Relaxed point defects in CdSnO3 (R3c)

Each is one defect in a periodic cell, named by the atoms that it adds and removes. Nearby atoms may have rearranged, and its site needn't be the most stable one. Unless it was free, the lattice is the bulk crystal's, which may come from another functional.

O in place of one Cd atom (Cd11O37Sn12, charge -2), loosely relaxed in r2SCAN:
60
Lattice="5.5313 -6.387 -4.676 -2.7656 7.9837 -4.676 5.5313 6.387 4.676" pbc="T T T"
O 3.284 -0.147 -7.228
O 3.958 3.068 -7.1
Sn 2.744 1.62 -6.288
O 4.982 -1.593 -5.18
O 4.466 1.268 -5.163
O 1.705 6.032 -5.25
O 7.276 6.033 -5.249
O 2.141 3.199 -5.081
O 4.397 5.134 -5.124
Cd 5.475 3.216 -4.879
O -1.15 7.956 -4.411
Sn 5.54 -0.01 -3.951
Sn 2.739 4.797 -3.908
Sn 8.27 4.863 -3.948
O 3.797 -0.385 -2.982
O 3.428 -3.216 -2.918
O 6.693 -1.297 -2.853
O 6.1 1.641 -2.858
O 0.571 1.674 -2.911
O 3.881 3.446 -2.857
O 6.531 4.461 -2.889
O 3.326 6.467 -2.882
O 1.153 8.267 -2.889
O 3.832 9.278 -2.864
O 1.029 4.498 -2.826
O 6.602 8.259 -2.757
Cd 2.76 1.579 -2.722
Cd -0.047 6.416 -2.552
Cd 8.294 1.634 -2.476
Cd 5.512 6.381 -2.46
Cd 5.56 -3.115 -2.444
Sn 2.753 -1.732 -1.743
Sn -0.018 3.138 -1.57
Sn 5.507 3.186 -1.576
Sn 2.761 7.998 -1.593
Sn 8.338 -1.546 -1.535
O 2.464 0.077 -0.957
O 9.83 1.851 -0.639
O 4.906 4.887 -0.586
O 1.609 6.645 -0.568
O 7.626 0.06 -0.522
O 1.7 2.869 -0.493
O 7.249 2.893 -0.55
O 7.134 6.705 -0.458
O 4.454 7.648 -0.519
O 2.146 9.637 -0.535
O 4.409 11.433 -0.54
O 4.38 1.918 -0.438
Cd 8.309 4.833 -0.366
Cd 5.444 0.011 -0.138
Cd 2.739 4.788 -0.121
Cd 5.496 9.553 -0.119
Sn 8.347 1.546 0.7
Sn 2.681 1.641 0.83
Sn 5.512 6.366 0.783
O 6.667 4.928 1.666
O 3.904 9.866 1.744
O 3.323 3.312 1.804
O 3.747 6.077 1.751
Cd 5.478 3.158 2.211
